Relaxed structures from a DFT study of the aqueous equilibrium C2H10N2²⁺ ⇌ C2H9N2⁺ + H⁺; ligand, in any protonation state: ethylenediamine

They can include metastable forms and fragments. Learned potentials proposed many of the starting structures.

A dissolved species (2 C, 10 H and 2 N atoms, charge +2, singlet), relaxed in B3LYP-D4 in a continuum of water:
14
pbc="F F F"
N -0.209 -1.368 0.922
C 0.461 -0.033 0.859
C -0.225 0.945 -0.073
N 0.029 0.671 -1.522
H -0.186 -1.871 0.022
H -1.197 -1.287 1.206
H 0.435 0.382 1.874
H 1.509 -0.202 0.576
H 0.167 1.949 0.131
H -1.314 0.957 0.074
H 1.036 0.668 -1.74
H -0.358 -0.232 -1.833
H 0.257 -1.974 1.612
H -0.407 1.397 -2.108

A dissolved species (2 C, 10 H and 2 N atoms, charge +2, singlet), relaxed in B3LYP-D4 in a continuum of water:
14
pbc="F F F"
N 1.527 -1.001 0.482
C 0.426 -0.499 -0.384
C -0.427 0.499 0.384
N -1.526 1.001 -0.482
H 2.148 -0.242 0.798
H 1.17 -1.478 1.323
H -0.164 -1.368 -0.703
H 0.887 -0.034 -1.266
H 0.164 1.368 0.704
H -0.888 0.034 1.266
H -2.111 1.68 0.026
H -1.169 1.478 -1.324
H 2.111 -1.679 -0.026
H -2.148 0.242 -0.798

A dissolved species with 12 outer waters (2 C, 34 H, 2 N and 12 O atoms, charge +2, singlet), relaxed in B3LYP-D4 in a continuum of water:
50
pbc="F F F"
N 2.93 -2.104 -0.081
C 2.382 -0.811 -0.557
C 1.544 -0.154 0.533
N 0.737 0.946 -0.037
H 3.5 -1.993 0.766
H 2.145 -2.765 0.125
H 1.766 -1.029 -1.44
H 3.218 -0.168 -0.862
H 2.18 0.252 1.332
H 0.846 -0.878 0.974
H 0.162 1.419 0.697
H 1.301 1.666 -0.525
H 3.533 -2.541 -0.819
H 0.049 0.573 -0.729
O -1.363 -0.1 -1.667
H -1.019 -0.987 -1.933
H -1.859 -0.24 -0.824
O -0.347 -2.586 -2.305
H 0.433 -2.516 -2.876
H -0.009 -2.965 -1.458
O -2.42 -0.303 0.86
H -3.394 -0.291 1.008
H -2.069 0.546 1.225
O -2.259 3.721 -0.285
H -1.834 3.35 -1.102
H -1.977 4.648 -0.253
O 4.425 -3.264 -2.168
H 5.259 -3.68 -1.898
H 4.683 -2.615 -2.842
O -5.16 -0.381 1.225
H -5.436 -0.158 2.128
H -5.633 0.255 0.664
O -1.168 -2.469 1.925
H -0.724 -2.17 2.732
H -1.624 -1.663 1.565
O -1.239 2.046 1.621
H -1.227 2.424 2.53
H -1.619 2.736 1.022
O -1.214 3.103 4.183
H -0.322 3.277 4.523
H -1.612 2.507 4.838
O 0.534 -3.551 0.133
H 0.485 -4.514 0.237
H -0.084 -3.171 0.815
O -1.071 2.566 -2.472
H -1.188 1.608 -2.288
H -0.116 2.734 -2.328
O 1.672 2.997 -1.834
H 1.888 3.898 -1.546
H 2.315 2.797 -2.533

A dissolved species with 12 outer waters (2 C, 34 H, 2 N and 12 O atoms, charge +2, singlet), relaxed in B3LYP-D4 in a continuum of water:
50
pbc="F F F"
N 2.788 -0.965 0.526
C 2.031 -0.481 -0.655
C 1.028 0.567 -0.198
N 0.057 0.922 -1.258
H 3.117 -0.169 1.115
H 2.17 -1.55 1.132
H 1.527 -1.344 -1.113
H 2.742 -0.062 -1.38
H 1.541 1.485 0.112
H 0.444 0.194 0.652
H -0.522 1.706 -0.898
H 0.511 1.215 -2.132
H 3.608 -1.54 0.236
H -0.593 0.116 -1.441
O -2.848 0.394 -5.038
H -1.901 0.471 -5.239
H -3.083 1.252 -4.651
O 5.039 -2.512 -0.297
H 5.291 -2.349 -1.22
H 4.879 -3.468 -0.255
O -0.718 -0.426 2.994
H -1.432 -0.287 2.329
H -0.226 0.425 2.993
O 0.824 -2.382 1.997
H 0.253 -1.671 2.407
H 1.025 -3.01 2.707
O -3.396 -1.669 -3.275
H -3.198 -0.958 -3.931
H -3.247 -2.5 -3.752
O -1.255 2.521 0.689
H -1.809 3.334 0.676
H -1.868 1.766 0.845
O -2.586 0.114 1.011
H -3.533 -0.018 1.165
H -2.362 -0.409 0.196
O 3.207 1.311 2.222
H 2.284 1.604 2.407
H 3.594 1.137 3.094
O -0.316 -3.383 -0.291
H 0.424 -3.614 -0.872
H 0.105 -3.062 0.544
O -1.703 -1.204 -1.183
H -1.22 -2.028 -0.922
H -2.302 -1.437 -1.935
O -2.708 4.879 0.651
H -3.145 5.054 -0.198
H -3.426 4.913 1.303
O 0.555 2.067 2.712
H -0.066 2.344 1.989
H 0.421 2.706 3.428

A dissolved species with 12 outer waters (2 C, 34 H, 2 N and 12 O atoms, charge +2, singlet), relaxed in B3LYP-D4 in a continuum of water:
50
pbc="F F F"
N 0.89 -1.118 1.318
C -0.131 -0.868 0.276
C -0.966 0.351 0.643
N -1.982 0.596 -0.411
H 1.539 -0.308 1.384
H 0.43 -1.318 2.236
H -0.76 -1.764 0.197
H 0.386 -0.717 -0.68
H -0.339 1.248 0.723
H -1.49 0.195 1.593
H -2.605 1.366 -0.144
H -1.505 0.867 -1.308
H 1.469 -1.94 1.052
H -2.57 -0.251 -0.561
O -3.371 -1.903 -0.457
H -4.278 -2.011 -0.785
H -2.862 -2.611 -0.885
O -3.94 0.968 2.7
H -3.141 1.516 2.651
H -4.502 1.297 1.98
O 1.347 2.863 -0.895
H 0.841 3.411 -0.277
H 1.834 2.212 -0.324
O -3.22 -1.716 2.377
H -3.493 -0.777 2.487
H -3.238 -1.859 1.408
O 3.297 -0.907 -1.306
H 3.084 -1.736 -0.83
H 2.604 -0.826 -2.005
O 2.572 -3.18 0.246
H 2.15 -3.927 -0.207
H 3.268 -3.578 0.793
O 2.671 0.982 0.563
H 2.979 0.337 -0.126
H 3.48 1.305 1.02
O -1.17 2.908 -4.637
H -1.576 2.37 -5.335
H -1.85 3.561 -4.408
O -0.722 -1.871 3.505
H -0.759 -1.291 4.281
H -1.627 -1.816 3.101
O 1.372 -0.618 -3.277
H 0.73 0.09 -3.015
H 0.838 -1.421 -3.367
O -0.31 1.389 -2.486
H -0.629 1.941 -3.238
H 0.281 1.972 -1.943
O 4.955 1.911 1.851
H 5.101 2.859 1.706
H 4.917 1.817 2.816
